Relaxed structures: Zn0.125Cd0.875Se/Zn0.3125Cd0.6875S0.5625Se0.1875Te0.25 on Zn0.25Cd0.75Se(001)

Each layer is strained to the substrate's lattice, and an alloy is one quasirandom cell.

Bulk Zn0.3125Cd0.6875S0.5625Se0.1875Te0.25, strained in its (001) plane (11 Cd, 9 S, 3 Se, 4 Te and 5 Zn atoms), relaxed in r2SCAN+rVV10:
32
Lattice="8.4825 0 0 0 8.4825 0 0 0 11.6204" pbc="T T T"
Cd 4.435 4.239 0.653
Cd 8.288 4.312 0.768
Cd 4.272 0.018 0.893
Zn 8.427 8.458 0.944
S 2.011 0.128 2.145
Te 2.158 4.145 2.21
S 6.449 -0.001 2.276
S 6.312 4.231 2.365
Zn 6.323 2.081 3.52
Zn 6.275 6.388 3.472
Zn 2.145 1.946 3.611
Cd 2.23 6.548 3.589
S 4.262 2.01 4.756
Se 8.452 2.133 4.893
S 4.406 6.439 4.868
Te 8.365 6.324 5.031
Cd 4.257 4.201 6.114
Cd 4.336 0.017 6.386
Zn 8.468 4.089 6.364
Cd 8.427 0.124 6.623
Te 2.084 4.241 7.906
Te 6.395 4.223 7.932
Se 2.199 0.001 7.98
S 6.306 8.476 7.981
Cd 6.315 1.96 9.529
Cd 2.151 2.05 9.636
Cd 6.397 6.511 9.568
Cd 2.081 6.444 9.669
S 4.282 2.055 11.004
S 4.28 6.434 11.002
Se 8.423 1.969 11.103
S 8.438 6.558 11.134

A superlattice of the two layers (35 Cd, 14 S, 28 Se, 6 Te and 13 Zn atoms), relaxed in r2SCAN:
96
Lattice="8.4825 0 0 0 8.4825 0 0 0 35.8532" pbc="T T T"
Cd 4.315 4.148 0.514
Cd 4.341 0.04 0.644
Zn 8.414 0.132 0.829
Cd 8.457 4.047 0.764
Se 2.072 0.034 2.073
Se 2.215 4.203 2.141
Se 6.431 0.15 2.293
Se 6.305 4.078 2.304
Cd 2.132 6.379 3.649
Cd 2.161 2.097 3.739
Cd 6.368 6.355 3.685
Zn 6.352 2.116 3.788
Se 4.355 2.11 5.235
Se 8.399 2.126 5.181
Se 0.022 6.354 5.244
Se 4.237 6.361 5.259
Cd 8.475 0.016 6.794
Cd 4.263 4.232 6.841
Cd 8.478 4.223 6.81
Cd 4.264 8.482 6.836
Se 2.116 0.007 8.384
Se 2.112 4.248 8.405
Se 6.387 4.251 8.433
Se 6.382 8.481 8.412
Cd 2.101 2.118 9.98
Cd 6.391 2.114 9.999
Cd 2.097 6.38 10.001
Cd 6.387 6.378 10.016
Se 4.24 2.158 11.533
Se 0.013 2.038 11.611
Se 4.244 6.348 11.565
Se 0 6.475 11.641
Zn 0.006 0.031 13.051
Cd 4.243 0.027 13.092
Cd 8.473 4.244 13.097
Cd 4.269 4.236 13.174
Se 1.994 0.01 14.508
Se 6.494 0.115 14.514
Se 2.098 4.27 14.69
Se 6.405 4.16 14.753
Zn 6.437 2.045 16.054
Cd 6.429 6.471 16.097
Cd 2.029 2.082 16.173
Cd 2.043 6.441 16.196
Se 4.388 2.052 17.416
Se 4.273 6.447 17.627
Se 8.306 1.992 17.659
Se 8.433 6.542 17.829
Cd 4.455 4.182 18.961
Cd 8.264 4.223 19.112
Cd 4.286 0.099 19.203
Zn 8.396 0.083 19.28
S 2.005 0.189 20.467
Te 2.167 4.12 20.527
S 6.438 0.048 20.643
S 6.296 4.226 20.732
Zn 6.265 6.399 21.839
Zn 6.312 2.107 21.926
Cd 2.213 6.556 21.876
Zn 2.149 1.969 21.997
S 4.253 2.02 23.172
S 4.374 6.455 23.221
Se 8.454 2.136 23.294
Te 8.372 6.332 23.388
Cd 4.247 4.23 24.515
Cd 4.325 0.008 24.798
Zn 8.468 4.104 24.759
Cd 8.425 0.113 25.026
Te 2.076 4.241 26.322
Te 6.393 4.225 26.338
Se 2.191 8.479 26.412
S 6.303 8.473 26.407
Cd 6.31 1.968 27.966
Cd 6.388 6.5 28.006
Cd 2.143 2.054 28.075
Cd 2.075 6.432 28.107
S 4.275 2.067 29.463
S 4.271 6.4 29.456
Se 8.418 1.956 29.568
S 8.432 6.539 29.587
Cd 4.412 4.23 30.8
Cd 8.289 4.3 30.869
Cd 4.258 0.001 30.952
Zn 8.428 8.433 31.041
S 2.023 0.077 32.26
Te 2.13 4.135 32.371
S 6.424 8.449 32.361
S 6.325 4.224 32.495
Zn 6.325 2.043 33.634
Zn 6.263 6.379 33.622
Zn 2.155 1.903 33.731
Cd 2.234 6.527 33.787
S 4.274 2.028 34.875
Se 8.452 1.952 35.015
S 4.423 6.387 35.071
Te 8.335 6.448 35.225
